Relaxed structures: Y2LuAlO

In Y2LuAlO at 15 GPa, every Al atom was replaced by Cr, Fe, Ga or In. Each began in the structure of Y2LuAlO, and the atoms and the lattice relaxed at 15 GPa within its symmetry.

Y2LuAlO (P4/mmm), at 15 GPa, relaxed in r2SCAN+rVV10:
{"group": "P4/mmm", "cell": {"a": 4.52, "c": 4.378}, "sites": [["Al", "1a", 0, 0, 0], ["Lu", "1c", 0.5, 0.5, 0], ["O", "1d", 0.5, 0.5, 0.5], ["Y", "2e", 0, 0.5, 0.5]]}

Y2LuCrO (P4/mmm), at 15 GPa, spin-polarized, relaxed in r2SCAN:
{"group": "P4/mmm", "cell": {"a": 4.6, "c": 4.343}, "sites": [["Cr", "1a", 0, 0, 0], ["Lu", "1c", 0.5, 0.5, 0], ["O", "1d", 0.5, 0.5, 0.5], ["Y", "2e", 0, 0.5, 0.5]]}

Y2LuCrO (P4/mmm), at 15 GPa, spin-polarized, relaxed in PBEsol:
{"group": "P4/mmm", "cell": {"a": 4.514, "c": 4.304}, "sites": [["Cr", "1a", 0, 0, 0], ["Lu", "1c", 0.5, 0.5, 0], ["O", "1d", 0.5, 0.5, 0.5], ["Y", "2e", 0, 0.5, 0.5]]}

Y2LuCrO (P4/mmm), at 15 GPa, spin-polarized, relaxed in r2SCAN+rVV10:
{"group": "P4/mmm", "cell": {"a": 4.585, "c": 4.332}, "sites": [["Cr", "1a", 0, 0, 0], ["Lu", "1c", 0.5, 0.5, 0], ["O", "1d", 0.5, 0.5, 0.5], ["Y", "2e", 0, 0.5, 0.5]]}

Y2LuCrO (P4/mmm), at 15 GPa, spin-polarized, relaxed in HSE06:
{"group": "P4/mmm", "cell": {"a": 4.628, "c": 4.345}, "sites": [["Cr", "1a", 0, 0, 0], ["Lu", "1c", 0.5, 0.5, 0], ["O", "1d", 0.5, 0.5, 0.5], ["Y", "2e", 0, 0.5, 0.5]]}

Y2LuFeO (P4/mmm), at 15 GPa, spin-polarized, relaxed in r2SCAN:
{"group": "P4/mmm", "cell": {"a": 4.535, "c": 4.331}, "sites": [["Fe", "1a", 0, 0, 0], ["Lu", "1c", 0.5, 0.5, 0], ["O", "1d", 0.5, 0.5, 0.5], ["Y", "2e", 0, 0.5, 0.5]]}

Y2LuFeO (P4/mmm), at 15 GPa, spin-polarized, relaxed in PBEsol:
{"group": "P4/mmm", "cell": {"a": 4.46, "c": 4.282}, "sites": [["Fe", "1a", 0, 0, 0], ["Lu", "1c", 0.5, 0.5, 0], ["O", "1d", 0.5, 0.5, 0.5], ["Y", "2e", 0, 0.5, 0.5]]}

Y2LuFeO (P4/mmm), at 15 GPa, spin-polarized, relaxed in r2SCAN+rVV10:
{"group": "P4/mmm", "cell": {"a": 4.521, "c": 4.32}, "sites": [["Fe", "1a", 0, 0, 0], ["Lu", "1c", 0.5, 0.5, 0], ["O", "1d", 0.5, 0.5, 0.5], ["Y", "2e", 0, 0.5, 0.5]]}

Y2LuGaO (P4/mmm), at 15 GPa, relaxed in r2SCAN:
{"group": "P4/mmm", "cell": {"a": 4.5, "c": 4.372}, "sites": [["Ga", "1a", 0, 0, 0], ["Lu", "1c", 0.5, 0.5, 0], ["O", "1d", 0.5, 0.5, 0.5], ["Y", "2e", 0, 0.5, 0.5]]}

Y2LuGaO (P4/mmm), at 15 GPa, relaxed in PBEsol:
{"group": "P4/mmm", "cell": {"a": 4.458, "c": 4.343}, "sites": [["Ga", "1a", 0, 0, 0], ["Lu", "1c", 0.5, 0.5, 0], ["O", "1d", 0.5, 0.5, 0.5], ["Y", "2e", 0, 0.5, 0.5]]}

Y2LuGaO (P4/mmm), at 15 GPa, relaxed in r2SCAN+rVV10:
{"group": "P4/mmm", "cell": {"a": 4.487, "c": 4.361}, "sites": [["Ga", "1a", 0, 0, 0], ["Lu", "1c", 0.5, 0.5, 0], ["O", "1d", 0.5, 0.5, 0.5], ["Y", "2e", 0, 0.5, 0.5]]}

Y2LuGaO (P4/mmm), at 15 GPa, relaxed in HSE06:
{"group": "P4/mmm", "cell": {"a": 4.502, "c": 4.383}, "sites": [["Ga", "1a", 0, 0, 0], ["Lu", "1c", 0.5, 0.5, 0], ["O", "1d", 0.5, 0.5, 0.5], ["Y", "2e", 0, 0.5, 0.5]]}

Y2LuInO (P4/mmm), at 15 GPa, relaxed in r2SCAN:
{"group": "P4/mmm", "cell": {"a": 4.575, "c": 4.446}, "sites": [["In", "1a", 0, 0, 0], ["Lu", "1c", 0.5, 0.5, 0], ["O", "1d", 0.5, 0.5, 0.5], ["Y", "2e", 0, 0.5, 0.5]]}

Y2LuInO (P4/mmm), at 15 GPa, relaxed in PBEsol:
{"group": "P4/mmm", "cell": {"a": 4.528, "c": 4.416}, "sites": [["In", "1a", 0, 0, 0], ["Lu", "1c", 0.5, 0.5, 0], ["O", "1d", 0.5, 0.5, 0.5], ["Y", "2e", 0, 0.5, 0.5]]}

Y2LuInO (P4/mmm), at 15 GPa, relaxed in r2SCAN+rVV10:
{"group": "P4/mmm", "cell": {"a": 4.561, "c": 4.434}, "sites": [["In", "1a", 0, 0, 0], ["Lu", "1c", 0.5, 0.5, 0], ["O", "1d", 0.5, 0.5, 0.5], ["Y", "2e", 0, 0.5, 0.5]]}

Y2LuInO (P4/mmm), at 15 GPa, relaxed in HSE06:
{"group": "P4/mmm", "cell": {"a": 4.574, "c": 4.456}, "sites": [["In", "1a", 0, 0, 0], ["Lu", "1c", 0.5, 0.5, 0], ["O", "1d", 0.5, 0.5, 0.5], ["Y", "2e", 0, 0.5, 0.5]]}
